Relaxed surfaces of Li2ZnPbS4 (I-4)

Miller indices refer to the conventional cell with roughly a = 5.7 Å, c = 10.8 Å. A slab's termination, or an adsorbate's site, needn't be the most stable one. Unless it was free, the lattice is the bulk crystal's, which may come from another functional.

A (100) slab (8 Li, 4 Pb, 16 S and 4 Zn atoms), relaxed in r2SCAN+rVV10:
32
Lattice="5.6198 0 0 0 10.9469 0 0 0 25.6787" pbc="T T F"
S 3.682 3.341 7.281
S 2.012 2.049 7.457
Pb 3.38 10.825 8.352
Zn 5.52 2.727 8.756
Li 3.085 5.081 8.785
Li 0.176 8.132 9.097
S 1.225 4.247 9.908
S 4.061 6.908 10.005
S 1.574 9.679 9.957
S 4.419 1.359 10.193
Li 2.768 2.744 11.238
Zn 2.78 8.35 11.382
Li 0.175 10.924 11.44
Pb 5.548 5.57 11.589
S 1.338 1.588 12.825
S 4.309 9.485 12.768
S 4.121 4.012 12.911
S 1.472 7.061 12.854
Pb 2.881 0.097 14.09
Li 2.635 5.45 14.239
Zn 0.03 2.876 14.297
Li 0.042 8.218 14.441
S 4.01 6.832 15.486
S 4.369 1.435 15.674
S 1.236 4.205 15.722
S 1.585 9.721 15.771
Li 2.634 2.658 16.581
Zn 2.91 8.201 16.922
Li 5.344 10.554 16.893
Pb 5.05 5.352 17.326
S 0.798 7.522 18.222
S 4.748 8.815 18.397

A (100) slab (8 Li, 4 Pb, 16 S and 4 Zn atoms), relaxed in r2SCAN+rVV10 with the first 12 atoms held:
32
Lattice="5.6198 0 0 0 10.9469 0 0 0 25.8058" pbc="T T F"
Li 0 0 11.498
Li 2.81 2.737 11.498
Pb 0 5.473 11.498
Zn 2.81 8.21 11.498
S 4.224 9.495 12.83
S 1.332 1.452 12.893
S 1.478 6.925 12.912
S 4.205 4.022 12.976
Pb 2.81 0 14.308
Zn 0 2.737 14.308
Li 2.81 5.473 14.308
Li 0 8.21 14.308
S 1.775 7.776 7.014
S 3.59 8.763 7.324
Pb 2.304 10.849 8.253
Li 2.507 6.128 8.51
Li 0.055 8.273 8.719
Zn 0.024 2.601 9.642
S 1.529 4.136 9.85
S 4.101 1.218 10.015
S 4.189 6.926 10.036
S 1.374 9.511 10.271
S 1.435 4.037 15.535
S 4.241 1.453 15.77
S 4.329 6.691 15.791
S 1.281 9.609 15.956
Zn 2.786 8.074 16.164
Li 2.755 2.799 17.087
Li 0.303 0.654 17.295
Pb 0.506 5.375 17.553
S 4.839 3.29 18.482
S 1.035 2.303 18.792

A (103) slab (8 Li, 4 Pb, 16 S and 4 Zn atoms), relaxed in r2SCAN+rVV10 with the first 12 atoms held:
32
Lattice="5.6198 0 0 -2.8099 10.0508 0 0 0 26.2489" pbc="T T F"
Li 0 2.114 11.036
S 4.224 4.054 11.308
Li 0 5.961 11.801
S -1.332 7.922 12.258
Zn 0 9.808 12.566
S 1.395 1.574 12.918
Pb 2.81 3.605 13.331
S 1.332 5.582 13.778
Li 2.81 7.452 14.096
S 1.414 9.391 14.369
Li 0 1.248 14.861
S 4.288 3.209 15.319
Pb 0.641 3.549 6.931
S 4.07 4.757 7.52
S -1.546 8.785 8.184
Li -0.396 6.733 8.256
Li 2.531 0.529 9.023
S 1.406 2.606 9.184
Zn 2.87 4.383 9.463
S 1.4 6.226 9.836
Pb 2.805 8.284 10.211
S 4.162 0.226 10.752
Zn 0.028 5.042 15.631
S -1.39 6.927 16.173
Pb 0.011 9.018 16.393
S 1.605 1.123 16.676
Li 3.01 3.045 17.313
S 1.009 4.367 17.667
Li 2.554 6.93 17.949
Zn -0.169 1.04 18.057
S 1.551 9.111 18.423
S -0.457 3.225 18.702

A (211) slab (10 Li, 5 Pb, 20 S and 5 Zn atoms), relaxed in r2SCAN+rVV10 with the first 15 atoms held:
40
Lattice="6.7638 0 0 -0.2401 10.4335 0 0 0 26.4203" pbc="T T F"
S 2.121 2.131 11.112
Zn 3.142 8.163 11.497
S 0.961 8.896 11.862
Pb 2.095 4.433 12.109
S 6.482 5.158 12.456
Li 1.047 0.703 12.721
S 5.578 1.548 13.006
Li 6.524 7.406 13.334
S 4.216 8.078 13.562
Zn 5.476 3.676 13.946
S 3.296 4.409 14.311
Pb 4.189 10.38 14.559
S 2.053 0.671 14.906
Li 3.142 6.65 15.171
S 0.908 7.494 15.456
Pb 4.699 4.229 7.269
S 2.188 3.58 7.516
S 1.105 0.149 8.069
Li 3.405 0.838 8.461
Li 1.701 5.634 8.637
S 6.337 6.625 8.577
Zn 0.949 2.284 9.023
S 5.503 2.872 9.319
Pb 6.55 8.91 9.588
S 4.165 9.665 10.03
Li 5.487 5.153 10.299
S 3.219 6.033 10.537
Li 4.445 1.476 10.955
Li 2.133 2.931 15.988
S 6.508 3.597 16.081
Zn 0.74 9.569 16.394
S 5.608 0.053 16.813
Pb 6.557 5.921 16.973
S 4.279 6.874 17.339
Li 4.998 2.389 17.523
Li 3.925 9.056 18.119
S 2.906 3.139 18.241
Zn 2.996 5.275 18.239
S 1.535 8.798 18.649
S 1.219 6.78 19.037

A (103) slab (12 Li, 6 Pb, 24 S and 6 Zn atoms), relaxed in r2SCAN+rVV10 with the first 16 atoms held:
48
Lattice="5.6198 0 0 -2.8099 10.0508 0 0 0 32.3698" pbc="T T F"
Pb 2.81 3.605 13.331
S 1.332 5.582 13.778
Li 2.81 7.452 14.096
S 1.414 9.391 14.369
Li 0 1.248 14.861
S 4.288 3.209 15.319
Zn 0 5.095 15.626
S -1.414 6.912 15.979
Pb 0 8.942 16.391
S 1.332 0.868 16.839
Li 2.81 2.738 17.156
S 1.414 4.678 17.429
Li 2.81 6.585 17.921
S 1.478 8.546 18.379
Zn 0 0.382 18.687
S 4.205 2.198 19.039
Pb 0.739 3.624 6.988
S 4.117 4.756 7.561
S -1.534 8.809 8.164
Li -0.383 6.757 8.255
Li 2.55 0.543 9.007
S 1.463 2.627 9.234
Zn 2.95 4.387 9.523
S 1.433 6.23 9.808
Pb 2.806 8.307 10.184
S 4.156 0.237 10.747
Li 0.004 2.128 11.032
S 4.29 4.086 11.385
Li 0.04 6.02 11.775
S -1.37 7.923 12.247
Zn -0.024 9.781 12.54
S 1.404 1.567 12.954
Pb -0.044 4.253 19.404
S -1.498 6.223 20.015
Li 0.081 8.039 20.273
S -1.353 9.982 20.483
Li 2.792 1.928 20.901
S 1.4 3.836 21.407
Zn 2.789 5.62 21.814
S 1.425 7.545 22.325
Pb 2.832 9.638 22.494
S 4.376 1.717 22.76
Li 0.149 3.625 23.42
S 3.76 4.933 23.83
Li -0.247 7.571 24.085
Zn 2.624 1.612 24.166
S -1.297 9.709 24.556
S 2.29 3.772 24.83

A (100) slab (12 Li, 6 Pb, 24 S and 6 Zn atoms), relaxed in r2SCAN+rVV10 with the first 20 atoms held:
48
Lattice="5.6198 0 0 0 10.9469 0 0 0 31.2986" pbc="T T F"
S 1.332 1.452 12.83
S 1.478 6.925 12.849
S 4.224 9.495 12.766
S 4.205 4.022 12.912
Pb 2.81 0 14.244
Zn 0 2.737 14.244
Li 2.81 5.473 14.244
Li 0 8.21 14.244
S 1.414 4.022 15.576
S 4.142 6.925 15.64
S 4.288 1.452 15.659
S 1.395 9.495 15.722
Li 0 0 17.054
Li 2.81 2.737 17.054
Pb 0 5.473 17.054
Zn 2.81 8.21 17.054
S 1.332 1.452 18.45
S 4.224 9.495 18.386
S 4.205 4.022 18.532
S 1.478 6.925 18.469
S 3.7 3.256 7.24
S 2.032 1.957 7.404
Pb 3.374 10.743 8.366
Zn 5.538 2.63 8.707
Li 3.118 5.007 8.751
Li 0.096 8.138 9.029
S 1.28 4.118 9.865
S 1.554 9.586 9.948
S 4.063 6.848 9.994
S 4.425 1.306 10.172
Li 2.805 2.663 11.318
Zn 2.755 8.281 11.406
Li 0.153 10.85 11.437
Pb 5.607 5.485 11.488
Pb 2.823 0.011 19.81
Zn 0.055 2.807 19.892
Li 2.657 5.376 19.862
Li 0.004 8.136 19.981
S 4.004 6.779 21.126
S 4.367 1.375 21.304
S 1.256 4.113 21.351
S 1.53 9.591 21.434
Li 2.714 2.664 22.269
Li 5.312 10.48 22.547
Zn 2.892 8.103 22.592
Pb 5.055 5.27 22.932
S 0.778 7.43 23.894
S 4.73 8.729 24.058
